Relaxed structures: Pm-3m RbCaF3(100) on P63/m LaBr3(11-20)

3 cells of RbCaF3(100) on 1 of LaBr3(11-20), with [010] along [0001]; the film is strained by +3.7% and +1.8% in the plane and −0.8% along its normal. The learned potential PET-MAD placed the film on the substrate, for up to three pairs of terminations. DFT then relaxed up to 6 Å on each side of the interface, with the rest of the substrate held and the rest of the film rigid, and the same atoms of each slab alone.

The interface (30 Br, 15 Ca, 45 F, 10 La and 15 Rb atoms), relaxed in r2SCAN+rVV10:
115
Lattice="4.5152 0 0 0 13.8097 0 0 0 56" pbc="T T F"
Br 3.391 11.429 7.015
Br 1.132 0.563 7.723
Br 1.131 4.007 7.986
La 1.127 11.553 9.023
La 3.385 2.316 9.085
Br 3.39 9.52 9.861
Br 3.386 13.232 10.298
Br 3.388 4.839 10.876
Br 1.131 2.053 11.169
Br 1.13 7.487 11.759
Br 1.128 11.137 12.152
La 1.129 4.603 12.999
La 3.386 9.207 12.999
Br 3.386 2.658 13.846
Br 3.386 6.309 14.26
Br 3.386 11.747 14.877
Br 1.129 8.967 15.107
Br 1.129 0.595 15.724
Br 1.129 4.247 16.138
La 3.386 2.302 16.985
La 1.129 11.508 16.985
Br 3.386 9.563 17.832
Br 3.386 13.214 18.246
Br 3.386 4.843 18.863
Br 1.129 2.062 19.093
Br 1.129 7.5 19.71
Br 1.129 11.152 20.125
La 1.129 4.603 20.972
La 3.386 9.207 20.972
Br 3.386 2.638 21.794
Br 3.386 6.32 22.214
Br 3.386 11.708 22.851
Br 1.128 8.942 23.119
Br 1.128 0.498 23.614
Br 1.129 4.287 24.072
La 3.386 2.22 24.872
La 1.128 11.443 24.938
Br 3.384 9.705 26.01
Br 3.385 13.208 26.226
Br 1.127 2.338 26.853
F 1.107 9.322 29.171
Ca 3.365 9.277 29.22
F 1.107 0.01 29.295
Ca 3.365 0.067 29.277
F 3.368 2.381 29.292
F 1.106 4.702 29.302
Ca 3.364 4.691 29.277
F 3.364 6.976 29.317
F 3.364 11.579 29.307
Rb 1.106 11.566 31.333
F 3.365 0.1 31.407
Rb 1.104 2.369 31.373
F 3.363 4.66 31.403
Rb 1.109 6.991 31.351
F 3.364 9.271 31.378
F 1.106 0.071 33.593
Ca 3.364 0.071 33.593
F 3.364 2.373 33.593
F 1.106 4.674 33.593
Ca 3.364 4.674 33.593
F 3.364 6.976 33.593
F 1.106 9.278 33.593
Ca 3.364 9.278 33.593
F 3.364 11.579 33.593
F 3.364 0.071 35.795
Rb 1.106 2.373 35.795
F 3.364 4.674 35.795
Rb 1.106 6.976 35.795
F 3.364 9.278 35.795
Rb 1.106 11.579 35.795
F 1.106 0.071 37.997
Ca 3.364 0.071 37.997
F 3.364 2.373 37.997
F 1.106 4.674 37.997
Ca 3.364 4.674 37.997
F 3.364 6.976 37.997
F 1.106 9.278 37.997
Ca 3.364 9.278 37.997
F 3.364 11.579 37.997
F 3.364 0.071 40.199
Rb 1.106 2.373 40.199
F 3.364 4.674 40.199
Rb 1.106 6.976 40.199
F 3.364 9.278 40.199
Rb 1.106 11.579 40.199
F 1.106 0.071 42.401
Ca 3.364 0.071 42.401
F 3.364 2.373 42.401
F 1.106 4.674 42.401
Ca 3.364 4.674 42.401
F 3.364 6.976 42.401
F 1.106 9.278 42.401
Ca 3.364 9.278 42.401
F 3.364 11.579 42.401
F 3.364 0.075 44.597
Rb 1.1 2.369 44.557
F 3.364 4.678 44.597
Rb 1.1 6.972 44.557
F 3.364 9.281 44.597
Rb 1.1 11.575 44.557
F 1.103 0.066 46.774
Ca 3.359 0.07 46.813
F 3.362 2.373 46.771
F 1.103 4.67 46.774
Ca 3.359 4.673 46.813
F 3.362 6.976 46.771
F 1.103 9.273 46.774
Ca 3.359 9.276 46.813
F 3.362 11.579 46.771
Rb 1.105 2.371 48.721
Rb 1.105 6.974 48.721
Rb 1.105 11.578 48.721
F 3.358 0.074 48.992
F 3.358 4.677 48.992
F 3.358 9.28 48.992

The strained slab of Pm-3m RbCaF3(100) alone (15 Ca, 45 F and 15 Rb atoms), relaxed in r2SCAN+rVV10:
75
Lattice="4.5152 0 0 0 13.8097 0 0 0 33.6" pbc="T T F"
F 1.104 0.065 6.913
Ca 3.362 0.064 6.947
F 1.104 4.668 6.913
Ca 3.362 4.667 6.947
F 1.104 9.271 6.913
Ca 3.362 9.27 6.947
F 3.36 2.366 6.982
F 3.36 6.969 6.982
F 3.36 11.573 6.982
F 3.36 0.063 9.082
Rb 1.105 2.369 9.05
F 3.36 4.666 9.082
Rb 1.105 6.973 9.05
F 3.36 9.27 9.082
Rb 1.105 11.576 9.05
F 1.107 0.065 11.287
Ca 3.365 0.065 11.287
F 3.365 2.366 11.287
F 1.107 4.668 11.287
Ca 3.365 4.668 11.287
F 3.365 6.97 11.287
F 1.107 9.271 11.287
Ca 3.365 9.271 11.287
F 3.365 11.573 11.287
F 3.365 0.065 13.49
Rb 1.107 2.366 13.49
F 3.365 4.668 13.49
Rb 1.107 6.97 13.49
F 3.365 9.271 13.49
Rb 1.107 11.573 13.49
F 1.107 0.065 15.692
Ca 3.365 0.065 15.692
F 3.365 2.366 15.692
F 1.107 4.668 15.692
Ca 3.365 4.668 15.692
F 3.365 6.97 15.692
F 1.107 9.271 15.692
Ca 3.365 9.271 15.692
F 3.365 11.573 15.692
F 3.365 0.065 17.894
Rb 1.107 2.366 17.894
F 3.365 4.668 17.894
Rb 1.107 6.97 17.894
F 3.365 9.271 17.894
Rb 1.107 11.573 17.894
F 1.107 0.065 20.096
Ca 3.365 0.065 20.096
F 3.365 2.366 20.096
F 1.107 4.668 20.096
Ca 3.365 4.668 20.096
F 3.365 6.97 20.096
F 1.107 9.271 20.096
Ca 3.365 9.271 20.096
F 3.365 11.573 20.096
F 3.365 0.069 22.292
Rb 1.101 2.362 22.252
F 3.365 4.672 22.292
Rb 1.101 6.965 22.252
F 3.365 9.275 22.292
Rb 1.101 11.569 22.252
F 1.104 0.06 24.469
Ca 3.359 0.063 24.508
F 3.363 2.367 24.466
F 1.104 4.663 24.469
Ca 3.359 4.667 24.508
F 3.363 6.97 24.466
F 1.104 9.266 24.469
Ca 3.359 9.27 24.508
F 3.363 11.573 24.466
Rb 1.106 2.365 26.416
Rb 1.106 6.968 26.416
Rb 1.106 11.571 26.416
F 3.358 0.067 26.687
F 3.358 4.67 26.687
F 3.358 9.274 26.687

The interface (30 Br, 15 Ca, 45 F, 10 La and 15 Rb atoms), relaxed in r2SCAN+rVV10:
115
Lattice="4.5152 0 0 0 13.8097 0 0 0 56" pbc="T T F"
Br 3.391 11.429 7.074
Br 1.132 0.563 7.782
Br 1.131 4.007 8.045
La 3.385 2.316 9.145
La 1.127 11.553 9.082
Br 3.39 9.52 9.921
Br 3.386 13.232 10.357
Br 3.388 4.839 10.936
Br 1.131 2.053 11.228
Br 1.13 7.487 11.818
Br 1.128 11.137 12.211
La 1.129 4.603 13.058
La 3.386 9.207 13.058
Br 3.386 2.658 13.905
Br 3.386 6.309 14.319
Br 3.386 11.747 14.936
Br 1.129 8.967 15.166
Br 1.129 0.595 15.783
Br 1.129 4.247 16.198
La 3.386 2.302 17.044
La 1.129 11.508 17.044
Br 3.386 9.563 17.892
Br 3.386 13.214 18.306
Br 3.386 4.843 18.923
Br 1.129 2.062 19.153
Br 1.129 7.5 19.77
Br 1.129 11.152 20.184
La 1.129 4.603 21.031
La 3.386 9.207 21.031
Br 3.38 2.642 21.86
Br 3.386 6.319 22.275
Br 3.392 11.725 22.906
Br 1.139 8.957 23.181
Br 1.11 0.518 23.686
Br 1.111 4.287 24.144
La 3.346 2.22 24.946
La 1.149 11.475 25.003
Br 3.429 9.747 26.087
Br 3.369 13.236 26.329
Br 1.055 2.35 26.92
F 2.091 11.529 29.1
F 3.076 2.398 29.208
F 2.545 6.844 29.168
Rb 0.245 4.763 29.422
Rb 0.349 9.17 29.382
Rb 0.318 0.064 29.496
F 2.567 0.037 31.334
Ca 2.657 2.359 31.335
Ca 2.556 6.95 31.336
F 2.54 9.247 31.305
Ca 2.471 11.539 31.276
F 2.585 4.654 31.431
F 0.298 6.971 31.38
F 0.205 11.538 31.387
F 0.411 2.334 31.482
F 2.669 2.319 33.541
F 2.556 6.994 33.537
F 2.474 11.531 33.509
Rb 0.302 0.055 33.567
Rb 0.321 4.625 33.573
Rb 0.283 9.273 33.567
F 2.562 0.045 35.718
F 0.304 2.347 35.718
Ca 2.562 2.347 35.718
F 2.562 4.649 35.718
F 0.304 6.95 35.718
Ca 2.562 6.95 35.718
F 2.562 9.252 35.718
F 0.304 11.553 35.718
Ca 2.562 11.553 35.718
Rb 0.304 0.045 37.919
F 2.562 2.347 37.919
Rb 0.304 4.649 37.919
F 2.562 6.95 37.919
Rb 0.304 9.252 37.919
F 2.562 11.553 37.919
F 2.562 0.045 40.121
F 0.304 2.347 40.121
Ca 2.562 2.347 40.121
F 2.562 4.649 40.121
F 0.304 6.95 40.121
Ca 2.562 6.95 40.121
F 2.562 9.252 40.121
F 0.304 11.553 40.121
Ca 2.562 11.553 40.121
Rb 0.304 0.045 42.324
F 2.562 2.347 42.324
Rb 0.304 4.649 42.324
F 2.562 6.95 42.324
Rb 0.304 9.252 42.324
F 2.562 11.553 42.324
F 2.562 0.045 44.526
F 0.304 2.347 44.526
Ca 2.562 2.347 44.526
F 2.562 4.649 44.526
F 0.304 6.95 44.526
Ca 2.562 6.95 44.526
F 2.562 9.252 44.526
F 0.304 11.553 44.526
Ca 2.562 11.553 44.526
F 2.562 2.347 46.729
F 2.562 6.95 46.729
F 2.562 11.553 46.729
Rb 0.3 0.044 46.751
Rb 0.3 4.648 46.751
Rb 0.3 9.251 46.751
F 2.557 0.044 48.828
F 2.557 4.647 48.828
F 2.557 9.251 48.828
F 0.302 2.346 48.895
Ca 2.559 2.345 48.865
F 0.302 6.949 48.895
Ca 2.559 6.949 48.865
F 0.302 11.553 48.895
Ca 2.559 11.552 48.865

The strained slab of Pm-3m RbCaF3(100) alone (15 Ca, 45 F and 15 Rb atoms), relaxed in r2SCAN+rVV10:
75
Lattice="4.5152 0 0 0 13.8097 0 0 0 33.6" pbc="T T F"
F 2.576 2.539 6.934
F 2.523 7.116 6.932
F 2.552 11.753 6.931
Rb 0.332 4.52 7.182
Rb 0.313 9.106 7.183
Rb 0.301 13.72 7.182
F 0.313 2.307 9.141
Ca 2.571 2.335 9.099
F 0.298 6.91 9.139
Ca 2.557 6.936 9.1
F 2.561 9.248 9.141
F 0.303 11.511 9.138
Ca 2.561 11.541 9.096
F 2.567 0.043 9.161
F 2.565 4.646 9.165
Rb 0.309 0.055 11.35
F 2.57 2.364 11.313
F 2.554 6.976 11.313
F 2.558 11.563 11.312
Rb 0.304 4.654 11.351
Rb 0.307 9.264 11.353
F 2.563 0.058 13.505
F 0.305 2.359 13.505
Ca 2.563 2.359 13.505
F 2.563 4.661 13.505
F 0.305 6.962 13.505
Ca 2.563 6.962 13.505
F 2.563 9.264 13.505
F 0.305 11.566 13.505
Ca 2.563 11.566 13.505
Rb 0.305 0.058 15.707
F 2.563 2.359 15.707
Rb 0.305 4.661 15.707
F 2.563 6.962 15.707
Rb 0.305 9.264 15.707
F 2.563 11.566 15.707
F 2.563 0.058 17.909
F 0.305 2.359 17.909
Ca 2.563 2.359 17.909
F 2.563 4.661 17.909
F 0.305 6.962 17.909
Ca 2.563 6.962 17.909
F 2.563 9.264 17.909
F 0.305 11.566 17.909
Ca 2.563 11.566 17.909
Rb 0.305 0.058 20.111
F 2.563 2.359 20.111
Rb 0.305 4.661 20.111
F 2.563 6.962 20.111
Rb 0.305 9.264 20.111
F 2.563 11.566 20.111
F 2.563 0.058 22.313
F 0.305 2.359 22.313
Ca 2.563 2.359 22.313
F 2.563 4.661 22.313
F 0.305 6.962 22.313
Ca 2.563 6.962 22.313
F 2.563 9.264 22.313
F 0.305 11.566 22.313
Ca 2.563 11.566 22.313
Rb 0.301 0.056 24.539
F 2.563 2.359 24.517
Rb 0.301 4.66 24.539
F 2.563 6.963 24.517
Rb 0.301 9.263 24.539
F 2.563 11.566 24.517
F 2.558 0.056 26.615
F 2.558 4.66 26.615
F 2.558 9.263 26.615
F 0.303 2.358 26.682
Ca 2.56 2.358 26.653
F 0.303 6.961 26.682
Ca 2.56 6.961 26.653
F 0.303 11.565 26.682
Ca 2.56 11.564 26.653
